Relaxed point defects in Sc5La3O12 (Pm)

Each is one defect in a periodic cell, named by the atoms that it adds and removes. Nearby atoms may have rearranged, and its site needn't be the most stable one. Unless it was free, the lattice is the bulk crystal's, which may come from another functional.

One O vacancy (La12O47Sc20, charge +2), loosely relaxed in r2SCAN:
79
Lattice="-0.0759 0 11.1496 5.7001 -8.0473 5.5557 5.7001 8.0473 5.5557" pbc="T T T"
O 0.002 -0.001 1.812
O 1.756 -1.644 3.873
O 1.749 1.64 3.878
O 4.68 1.402 4.561
O 3.032 -4.03 5.096
O 3.034 4.027 5.091
La 5.45 -4.01 5.645
Sc 2.824 -1.98 5.614
Sc 0.204 0.002 5.553
Sc 2.825 1.979 5.612
La 5.453 4.006 5.646
O 2.352 -0.001 6.049
O 6.864 2.434 6.691
O 3.896 -2.35 7.34
O 3.905 2.359 7.331
O 5.448 0 7.515
Sc 5.751 -6.123 8.288
La 8.275 -4.014 8.296
Sc 5.661 -1.963 8.347
Sc 5.661 1.965 8.346
La 8.279 4.017 8.297
Sc 5.752 6.122 8.288
La 3.016 0.001 8.389
O 5.79 -4.033 8.838
O 5.797 4.035 8.843
O 7.352 -1.577 9.449
O 7.331 1.552 9.469
O 1.518 -1.345 9.74
O 1.512 1.358 9.735
O 10.25 -1.403 10.027
O 10.242 1.405 10.021
O 4.684 -6.635 10.119
O 4.549 -1.376 10.137
O 4.537 1.389 10.131
O 4.687 6.635 10.12
O 3.044 -4.044 10.557
O 3.041 4.048 10.561
Sc 0.063 0.002 10.855
Sc 2.815 -2.167 11.122
Sc 8.48 -1.941 11.125
Sc 5.895 0.016 11.055
Sc 8.481 1.937 11.125
Sc 2.81 2.17 11.122
La 5.474 -4.119 11.16
La 5.469 4.109 11.163
O 7.999 -0.003 11.693
O 6.805 -2.524 12.254
O 6.802 2.511 12.254
O 6.873 -5.6 12.355
O 6.869 5.595 12.353
O 9.664 -2.301 12.818
O 9.661 2.297 12.818
O 3.862 -2.324 12.87
O 3.866 2.334 12.865
O 5.386 0.001 13.05
La 8.25 -3.934 13.772
La 8.251 3.928 13.769
Sc 5.624 -6.064 13.927
Sc 5.661 -1.97 13.885
Sc 5.659 1.971 13.888
Sc 5.624 6.066 13.928
La 8.827 0.001 13.953
La 3.119 -0.003 14.175
O 5.768 -4.03 14.488
O 5.77 4.035 14.486
O 7.421 -1.627 14.936
O 7.416 1.626 14.943
O 4.607 -1.402 15.711
Sc 8.472 -1.956 16.69
Sc 5.873 0.002 16.704
Sc 8.475 1.957 16.691
O 8.002 0.001 17.169
O 6.78 -2.435 17.83
O 6.868 -5.532 17.856
O 6.87 5.526 17.854
O 9.615 -2.384 18.388
O 9.619 2.393 18.384
O 11.142 0 18.654
La 8.678 -0.003 19.493

One O vacancy (La12O47Sc20), relaxed in r2SCAN:
79
Lattice="-0.0759 0 11.1496 5.7001 -8.0473 5.5557 5.7001 8.0473 5.5557" pbc="T T T"
O 1.73 -1.618 3.848
O 4.642 1.42 4.546
O 3.059 -4.026 5.043
O 3.032 4.018 5.028
Sc 0.209 -0.019 5.507
La 5.449 -4.046 5.641
Sc 2.818 -1.971 5.574
Sc 2.802 1.974 5.597
La 5.43 4.027 5.625
O 2.354 0.012 6.047
O 6.856 -2.483 6.686
O 6.849 2.473 6.69
O 6.882 -5.589 6.751
O 3.927 -2.374 7.295
O 3.918 2.366 7.291
O 5.46 0.001 7.493
La 8.269 -3.987 8.246
Sc 5.688 -1.962 8.333
Sc 5.684 1.966 8.339
La 8.252 4.021 8.262
Sc 5.686 6.085 8.325
Sc 5.671 -6.084 8.354
La 3.064 0.001 8.384
O 5.8 -4.035 8.884
O 5.778 4.023 8.877
O 1.694 -1.609 9.437
O 7.425 -1.6 9.405
O 7.417 1.609 9.42
O 1.673 1.593 9.467
O 4.65 -1.409 10.133
O 4.64 1.413 10.137
O 10.385 1.421 10.139
O 3.016 -4.028 10.614
O 3.005 4.017 10.634
Sc 8.501 -1.973 11.131
Sc 0.181 -0.002 11.103
Sc 5.909 0.005 11.085
Sc 8.508 1.97 11.137
La 5.413 -4.043 11.199
Sc 2.78 -1.975 11.157
Sc 2.778 1.958 11.173
La 5.401 4.031 11.201
O 8.03 -0.001 11.641
O 2.31 -0.01 11.683
O 6.835 -5.561 12.292
O 6.82 -2.485 12.266
O 6.822 2.482 12.271
O 6.829 5.581 12.259
O 9.627 -2.377 12.835
O 3.881 -2.372 12.879
O 3.882 2.36 12.884
O 9.622 2.365 12.863
O 11.168 0.001 13.047
O 5.429 -0.001 13.074
La 8.213 4.028 13.839
Sc 5.653 -6.084 13.923
La 8.222 -4.019 13.85
Sc 5.647 -1.972 13.912
La 8.767 0 13.945
Sc 5.639 1.973 13.91
Sc 5.657 6.099 13.909
La 3.057 -0.022 13.978
O 5.744 4.031 14.446
O 5.75 -4.018 14.468
O 7.387 -1.614 14.98
O 7.348 1.581 15.016
O 4.615 -1.397 15.712
O 10.329 -1.425 15.658
O 10.317 1.413 15.683
Sc 8.466 -1.965 16.702
Sc 5.871 0.03 16.653
Sc 8.469 1.97 16.709
O 7.994 -0.002 17.224
O 6.783 5.562 17.829
O 9.605 -2.34 18.404
O 9.588 2.362 18.429
O 11.159 0.014 18.673
La 8.748 0.006 19.519
O 10.31 -1.415 21.267

One O vacancy (La12O47Sc20, charge +1, atomic moments summing to 0.4 μB), loosely relaxed in r2SCAN:
79
Lattice="-0.0759 0 11.1496 5.7001 -8.0473 5.5557 5.7001 8.0473 5.5557" pbc="T T T"
O 1.71 -1.564 3.845
O 4.675 -6.564 4.582
O 4.646 1.464 4.551
O 3.048 -3.991 5.045
O 3.031 4.025 5.001
Sc 2.84 -1.95 5.548
La 5.449 -4.066 5.625
Sc 0.195 -0.215 5.601
Sc 2.833 2.013 5.642
La 5.444 4.001 5.621
O 2.319 0.059 5.984
O 6.853 -2.521 6.702
O 6.869 -5.638 6.757
O 3.911 -2.358 7.291
O 3.926 2.372 7.288
O 5.449 -0.007 7.511
La 8.283 -3.984 8.217
Sc 5.612 -6.076 8.342
Sc 5.684 -1.979 8.332
La 8.255 4.008 8.256
Sc 5.69 6.076 8.307
La 3.055 -0.021 8.385
Sc 5.688 1.953 8.356
O 5.838 -4.063 8.914
O 5.779 4.012 8.865
O 1.725 -1.671 9.399
O 7.395 -1.558 9.424
O 7.43 1.644 9.414
O 1.651 1.56 9.483
O 4.635 -1.46 10.134
O 4.64 1.365 10.134
O 4.617 6.532 10.115
O 4.733 -6.71 10.156
O 3.025 -4.052 10.613
O 3.002 3.988 10.663
Sc 8.516 -1.963 11.116
Sc 5.913 -0.075 11.079
Sc 0.166 0.087 11.116
Sc 8.488 1.99 11.141
La 5.411 -4.005 11.224
Sc 2.761 -1.991 11.159
Sc 2.794 1.937 11.167
La 5.406 4.062 11.184
O 8.038 0.019 11.641
O 2.295 -0.032 11.674
O 6.762 5.719 12.19
O 6.863 -5.511 12.299
O 6.814 -2.431 12.25
O 6.832 2.539 12.281
O 9.63 -2.38 12.819
O 3.868 -2.332 12.9
O 3.857 2.315 12.911
O 9.632 2.389 12.87
O 5.445 0.002 13.08
O 11.163 0.003 13.067
La 8.197 4.056 13.845
Sc 5.657 -6.067 13.911
La 8.23 -3.993 13.867
Sc 5.654 -1.962 13.928
La 3.09 -0.031 13.942
La 8.755 -0.034 13.936
Sc 5.653 1.978 13.897
Sc 5.636 6.102 13.946
O 5.732 4.043 14.426
O 5.747 -4.01 14.453
O 7.422 -1.675 14.955
O 7.375 1.589 14.995
O 4.627 -1.353 15.713
Sc 8.444 -1.982 16.712
Sc 5.864 0.101 16.685
Sc 8.503 1.95 16.693
O 7.993 -0.017 17.198
O 6.769 2.407 17.811
O 6.793 5.511 17.841
O 9.581 -2.316 18.429
O 9.593 2.362 18.417
O 11.147 0.015 18.69
La 8.732 0.024 19.517
O 10.321 -1.362 21.276

One O vacancy (La12O47Sc20, charge -2), loosely relaxed in r2SCAN:
79
Lattice="-0.0759 0 11.1496 5.7001 -8.0473 5.5557 5.7001 8.0473 5.5557" pbc="T T T"
O 1.754 -1.621 3.826
O 1.754 1.632 3.824
O 4.726 -1.412 4.618
O 4.71 1.448 4.608
O 3.053 -4 5.021
O 3.055 4.011 5.017
Sc 2.81 -1.964 5.559
Sc 0.2 -0.02 5.562
Sc 2.798 1.975 5.562
La 5.421 -4.103 5.664
La 5.424 4.079 5.664
O 2.312 0.006 6.099
O 6.83 -5.711 6.678
O 6.853 5.651 6.694
O 3.942 -2.372 7.269
O 3.942 2.375 7.268
O 5.501 -0.003 7.526
La 8.255 -4.058 8.245
La 8.255 4.053 8.242
Sc 5.71 -1.988 8.315
Sc 5.705 1.987 8.324
Sc 5.674 -6.116 8.376
La 3.087 -0.002 8.379
Sc 5.679 6.111 8.365
O 5.763 -4.046 8.851
O 5.765 4.041 8.855
O 7.519 -1.751 9.288
O 7.514 1.754 9.293
O 1.733 -1.649 9.369
O 1.72 1.638 9.374
O 4.652 -1.486 10.065
O 4.646 1.464 10.061
O 4.664 -6.637 10.175
O 4.669 6.607 10.175
O 3.009 -4.009 10.641
O 3.008 3.993 10.643
Sc 8.456 -1.974 11.107
Sc 8.445 1.984 11.11
La 5.359 -3.99 11.208
Sc 2.767 -1.805 11.176
Sc 0.042 0.037 11.193
Sc 5.498 -0.006 11.242
Sc 2.766 1.803 11.173
La 5.357 4.006 11.213
O 8.04 0.004 11.556
O 6.818 -5.554 12.247
O 6.812 5.581 12.237
O 6.816 -2.486 12.282
O 6.817 2.503 12.288
O 9.631 -2.386 12.809
O 9.626 2.381 12.816
O 3.939 -2.341 12.878
O 3.936 2.344 12.87
O 11.047 -0.006 13.14
O 5.611 0.003 13.338
Sc 5.658 -6.071 13.912
La 8.238 -4.048 13.875
La 3.147 0.002 13.939
La 8.663 -0.002 13.859
La 8.238 4.055 13.877
Sc 5.659 6.081 13.923
Sc 5.674 -1.995 13.986
Sc 5.672 2.003 13.978
O 5.764 -4.04 14.492
O 5.762 4.051 14.488
O 7.471 -1.693 14.962
O 7.449 1.673 14.979
Sc 8.476 -1.993 16.715
Sc 5.87 0.033 16.699
Sc 8.487 1.984 16.711
O 7.978 -0.007 17.218
O 6.782 -2.531 17.805
O 6.772 2.485 17.798
O 9.617 -2.414 18.4
O 9.615 2.415 18.399
O 11.102 0.002 18.639
La 8.739 0.004 19.561
O 10.276 -1.423 21.229
O 10.266 1.461 21.223

One O vacancy (La12O47Sc20, charge -1, atomic moments summing to 0.7 μB), loosely relaxed in r2SCAN:
79
Lattice="-0.0759 0 11.1496 5.7001 -8.0473 5.5557 5.7001 8.0473 5.5557" pbc="T T T"
O 1.756 -1.667 3.827
O 4.686 -6.615 4.592
O 4.664 1.435 4.558
O 3.06 -4.037 5.045
O 3.033 4.048 5.039
Sc 0.21 -0.044 5.505
Sc 2.758 1.978 5.546
Sc 2.822 -1.981 5.567
La 5.407 4 5.638
La 5.446 -4.076 5.674
O 2.365 -0.007 6.03
O 6.889 -5.61 6.749
O 6.853 -2.486 6.684
O 6.85 2.461 6.696
O 3.938 -2.388 7.293
O 3.929 2.382 7.28
O 5.453 0 7.498
La 8.27 -3.982 8.252
Sc 5.69 -1.963 8.342
La 3.056 0.014 8.343
Sc 5.677 1.966 8.341
La 8.251 4.021 8.264
Sc 5.697 6.087 8.319
Sc 5.717 -6.12 8.413
O 5.8 -4.029 8.897
O 5.777 4.022 8.877
O 1.719 -1.612 9.424
O 7.44 -1.598 9.395
O 7.422 1.608 9.419
O 1.679 1.589 9.463
O 4.662 -1.406 10.141
O 4.645 1.423 10.142
O 3.012 -4.029 10.61
O 3.003 4.016 10.627
Sc 8.502 -1.965 11.132
Sc 0.182 0.016 11.107
Sc 5.906 0.02 11.102
Sc 8.51 1.969 11.145
La 5.398 -4.025 11.213
Sc 2.78 -1.964 11.165
Sc 2.781 1.957 11.172
La 5.393 4.033 11.204
O 8.02 0.003 11.646
O 2.312 -0.009 11.697
O 6.829 -5.546 12.301
O 6.823 -2.479 12.273
O 6.821 2.48 12.27
O 6.829 5.584 12.254
O 9.634 -2.376 12.832
O 3.907 -2.419 12.854
O 3.903 2.378 12.863
O 9.627 2.362 12.866
O 11.161 -0.007 13.035
O 5.418 0 13.079
La 8.219 -4.014 13.839
La 8.221 4.02 13.845
Sc 5.656 -6.077 13.924
Sc 5.634 -1.964 13.923
Sc 5.638 1.975 13.913
Sc 5.666 6.098 13.919
La 3.022 0.039 14.025
La 8.788 0.015 13.953
O 5.754 -4.012 14.492
O 5.748 4.033 14.453
O 7.393 -1.609 14.973
O 7.346 1.582 15.017
O 10.327 -1.446 15.645
O 4.614 -1.38 15.712
O 10.269 1.401 15.685
Sc 8.459 -1.969 16.701
Sc 5.872 0.042 16.658
Sc 8.469 1.969 16.709
O 7.993 -0.006 17.229
O 6.785 5.547 17.821
O 9.621 -2.329 18.394
O 9.59 2.361 18.431
O 11.17 0.019 18.71
La 8.763 0.01 19.52
O 10.318 -1.401 21.27
